Relaxed surfaces of Ag2CdSnS4 (I-4)

Miller indices refer to the conventional cell with roughly a = 5.9 Å, c = 11.2 Å. A slab's termination, or an adsorbate's site, needn't be the most stable one. Unless it was free, the lattice is the bulk crystal's, which may come from another functional.

A (100) slab (6 Ag, 3 Cd, 12 S and 3 Sn atoms), relaxed in r2SCAN+rVV10 with the first 12 atoms held:
24
Lattice="5.8502 0 0 0 11.3225 0 0 0 23.0565" pbc="T T F"
S 4.327 1.376 10.006
S 1.522 9.947 10.005
S 1.403 4.286 10.126
S 4.448 7.037 10.125
Ag 0 0 11.528
Ag 2.925 2.831 11.528
Sn 0 5.661 11.528
Cd 2.925 8.492 11.528
S 4.447 4.286 12.93
S 1.402 7.037 12.931
S 1.523 1.376 13.05
S 4.328 9.947 13.051
S 1.842 1.439 7.11
S 3.868 9.419 7.115
Sn 3.018 11.17 8.428
Ag 5.603 9.109 8.681
Cd 0.445 2.233 8.879
Ag 2.499 6.145 9.038
Ag 3.351 6.145 14.019
Cd 5.405 2.233 14.177
Ag 0.247 9.109 14.375
Sn 2.832 11.17 14.629
S 4.008 1.439 15.946
S 1.982 9.419 15.941

A (100) slab with O added as an adsorbate (6 Ag, 3 Cd, 1 O, 12 S and 3 Sn atoms), relaxed in r2SCAN+rVV10 with the first 14 atoms held:
25
Lattice="5.8502 0 0 0 11.3225 0 0 0 23.0565" pbc="T T F"
S 1.842 1.439 5.86
S 3.868 9.419 5.865
Sn 3.018 11.17 7.178
Ag 5.603 9.109 7.431
Cd 0.445 2.233 7.629
Ag 2.499 6.145 7.788
S 4.327 1.376 8.756
S 1.522 9.947 8.755
S 1.403 4.286 8.876
S 4.448 7.037 8.875
Ag 0 0 10.278
Ag 2.925 2.831 10.278
Sn 0 5.661 10.278
Cd 2.925 8.492 10.278
S 1.316 7.066 11.67
S 1.605 1.305 11.805
S 4.433 4.381 11.794
S 4.332 9.941 11.774
Cd 5.429 2.276 12.833
Ag 3.514 6.383 12.893
Ag 0.27 8.972 13.102
Sn 2.879 11.134 13.354
O 3.245 8.047 14.318
S 4.218 1.267 14.674
S 2.137 9.092 14.661

A (100) slab with O added as an adsorbate (6 Ag, 3 Cd, 1 O, 12 S and 3 Sn atoms), relaxed in r2SCAN+rVV10 with the first 14 atoms held:
25
Lattice="5.8502 0 0 0 11.3225 0 0 0 23.0565" pbc="T T F"
S 1.842 1.439 5.86
S 3.868 9.419 5.865
Sn 3.018 11.17 7.178
Ag 5.603 9.109 7.431
Cd 0.445 2.233 7.629
Ag 2.499 6.145 7.788
S 4.327 1.376 8.756
S 1.522 9.947 8.755
S 1.403 4.286 8.876
S 4.448 7.037 8.875
Ag 0 0 10.278
Ag 2.925 2.831 10.278
Sn 0 5.661 10.278
Cd 2.925 8.492 10.278
S 4.705 4.101 11.712
S 1.211 7.164 11.729
S 4.219 10.038 11.772
S 1.623 1.25 11.917
Ag 2.884 5.538 12.101
Cd 5.812 2.286 13.323
Ag 5.848 9.215 13.267
Sn 2.653 10.919 13.454
S 3.892 2.316 14.724
O 3.649 0.674 14.817
S 1.777 9.233 14.798

A (100) slab with O added as an adsorbate (6 Ag, 3 Cd, 1 O, 12 S and 3 Sn atoms), relaxed in r2SCAN+rVV10 with the first 14 atoms held:
25
Lattice="5.8502 0 0 0 11.3225 0 0 0 23.0565" pbc="T T F"
S 1.842 1.439 5.86
S 3.868 9.419 5.865
Sn 3.018 11.17 7.178
Ag 5.603 9.109 7.431
Cd 0.445 2.233 7.629
Ag 2.499 6.145 7.788
S 4.327 1.376 8.756
S 1.522 9.947 8.755
S 1.403 4.286 8.876
S 4.448 7.037 8.875
Ag 0 0 10.278
Ag 2.925 2.831 10.278
Sn 0 5.661 10.278
Cd 2.925 8.492 10.278
S 4.652 4.137 11.712
S 1.175 7.192 11.726
S 4.224 10.044 11.772
S 1.685 1.214 11.893
Ag 2.88 5.62 12.138
Cd 5.823 2.281 13.136
Ag 0.048 9.267 13.25
Sn 2.761 10.951 13.561
O 4.211 2.465 14.398
S 1.842 9.158 14.757
S 3.775 1.107 15.179

A (100) slab (6 Ag, 3 Cd, 12 S and 3 Sn atoms), relaxed in r2SCAN+rVV10 with the first 14 atoms held:
24
Lattice="5.8502 0 0 0 11.3225 0 0 0 23.0565" pbc="T T F"
S 1.842 1.439 5.86
S 3.868 9.419 5.865
Sn 3.018 11.17 7.178
Ag 5.603 9.109 7.431
Cd 0.445 2.233 7.629
Ag 2.499 6.145 7.788
S 4.327 1.376 8.756
S 1.522 9.947 8.755
S 1.403 4.286 8.876
S 4.448 7.037 8.875
Ag 0 0 10.278
Ag 2.925 2.831 10.278
Sn 0 5.661 10.278
Cd 2.925 8.492 10.278
S 4.689 4.114 11.744
S 1.19 7.184 11.735
S 1.658 1.255 11.789
S 4.249 10.011 11.765
Ag 2.867 5.561 12.087
Cd 5.598 2.009 13.039
Ag 0.142 9.327 13.218
Sn 2.873 11.165 13.471
S 4.055 1.46 14.753
S 1.824 9.595 14.83

A (100) slab with S added as an adsorbate (6 Ag, 3 Cd, 13 S and 3 Sn atoms), relaxed in r2SCAN+rVV10 with the first 14 atoms held:
25
Lattice="5.8502 0 0 0 11.3225 0 0 0 23.0565" pbc="T T F"
S 1.842 1.439 5.86
S 3.868 9.419 5.865
Sn 3.018 11.17 7.178
Ag 5.603 9.109 7.431
Cd 0.445 2.233 7.629
Ag 2.499 6.145 7.788
S 4.327 1.376 8.756
S 1.522 9.947 8.755
S 1.403 4.286 8.876
S 4.448 7.037 8.875
Ag 0 0 10.278
Ag 2.925 2.831 10.278
Sn 0 5.661 10.278
Cd 2.925 8.492 10.278
S 1.33 7.042 11.698
S 4.381 9.934 11.714
S 1.613 1.275 11.817
S 4.437 4.337 11.775
Cd 5.442 2.27 12.859
Ag 3.51 6.294 13.011
Ag 5.607 8.357 13.313
Sn 2.952 11.111 13.272
S 1.911 9.257 14.546
S 4.256 1.174 14.676
S 3.5 7.921 14.814

A (100) slab with S added as an adsorbate (6 Ag, 3 Cd, 13 S and 3 Sn atoms), relaxed in r2SCAN+rVV10 with the first 14 atoms held:
25
Lattice="5.8502 0 0 0 11.3225 0 0 0 23.0565" pbc="T T F"
S 1.842 1.439 5.86
S 3.868 9.419 5.865
Sn 3.018 11.17 7.178
Ag 5.603 9.109 7.431
Cd 0.445 2.233 7.629
Ag 2.499 6.145 7.788
S 4.327 1.376 8.756
S 1.522 9.947 8.755
S 1.403 4.286 8.876
S 4.448 7.037 8.875
Ag 0 0 10.278
Ag 2.925 2.831 10.278
Sn 0 5.661 10.278
Cd 2.925 8.492 10.278
S 1.51 1.345 11.738
S 4.818 4.03 11.706
S 1.351 7.048 11.75
S 4.18 10.052 11.832
Ag 2.892 5.287 12.179
Ag 0.406 9.128 12.673
Sn 3.043 0.287 13.401
Cd 5.801 2.176 13.501
S 3.452 2.407 14.45
S 1.449 10.15 14.666
S 5.692 0.101 15.043

A (100) slab (6 Ag, 3 Cd, 12 S and 3 Sn atoms), relaxed in r2SCAN+rVV10 with the first 14 atoms held:
24
Lattice="5.8502 0 0 0 11.3225 0 0 0 23.0565" pbc="T T F"
S 1.842 1.439 5.86
S 3.868 9.419 5.865
Sn 3.018 11.17 7.178
Ag 5.603 9.109 7.431
Cd 0.445 2.233 7.629
Ag 2.499 6.145 7.788
S 4.327 1.376 8.756
S 1.522 9.947 8.755
S 1.403 4.286 8.876
S 4.448 7.037 8.875
Ag 0 0 10.278
Ag 2.925 2.831 10.278
Sn 0 5.661 10.278
Cd 2.925 8.492 10.278
S 4.354 4.471 11.746
S 1.333 7.078 11.721
S 1.546 1.363 11.827
S 4.21 10.07 11.757
Cd 5.367 2.464 12.77
Ag 0.188 9.079 12.952
Ag 3.316 7.909 13.303
Sn 2.847 0.013 13.42
S 4.282 1.379 14.677
S 1.884 9.526 14.657

A (100) slab (6 Ag, 3 Cd, 12 S and 3 Sn atoms), relaxed in HSE06+D4 with the first 14 atoms held:
24
Lattice="5.8502 0 0 0 11.3225 0 0 0 23.0565" pbc="T T F"
S 1.842 1.439 5.86
S 3.868 9.419 5.865
Sn 3.018 11.17 7.178
Ag 5.603 9.109 7.431
Cd 0.445 2.233 7.629
Ag 2.499 6.145 7.788
S 4.327 1.376 8.756
S 1.522 9.947 8.755
S 1.403 4.286 8.876
S 4.448 7.037 8.875
Ag 0 0 10.278
Ag 2.925 2.831 10.278
Sn 0 5.661 10.278
Cd 2.925 8.492 10.278
S 4.684 4.133 11.727
S 1.195 7.171 11.707
S 4.233 10.021 11.747
S 1.635 1.27 11.782
Ag 2.865 5.564 12.156
Cd 5.615 2.066 13.055
Ag 0.097 9.294 13.22
Sn 2.865 11.188 13.422
S 4.025 1.484 14.708
S 1.824 9.623 14.778

A (100) slab with O added as an adsorbate (6 Ag, 3 Cd, 1 O, 12 S and 3 Sn atoms), relaxed in HSE06+D4 with the first 14 atoms held:
25
Lattice="5.8502 0 0 0 11.3225 0 0 0 23.0565" pbc="T T F"
S 1.842 1.439 5.86
S 3.868 9.419 5.865
Sn 3.018 11.17 7.178
Ag 5.603 9.109 7.431
Cd 0.445 2.233 7.629
Ag 2.499 6.145 7.788
S 4.327 1.376 8.756
S 1.522 9.947 8.755
S 1.403 4.286 8.876
S 4.448 7.037 8.875
Ag 0 0 10.278
Ag 2.925 2.831 10.278
Sn 0 5.661 10.278
Cd 2.925 8.492 10.278
S 1.307 7.074 11.646
S 4.322 9.959 11.743
S 1.605 1.294 11.808
S 4.456 4.371 11.781
Cd 5.489 2.317 12.87
Ag 3.425 6.306 12.928
Ag 0.244 8.979 13.076
Sn 2.909 11.149 13.32
O 3.222 8.071 14.275
S 4.201 1.302 14.646
S 2.14 9.137 14.608
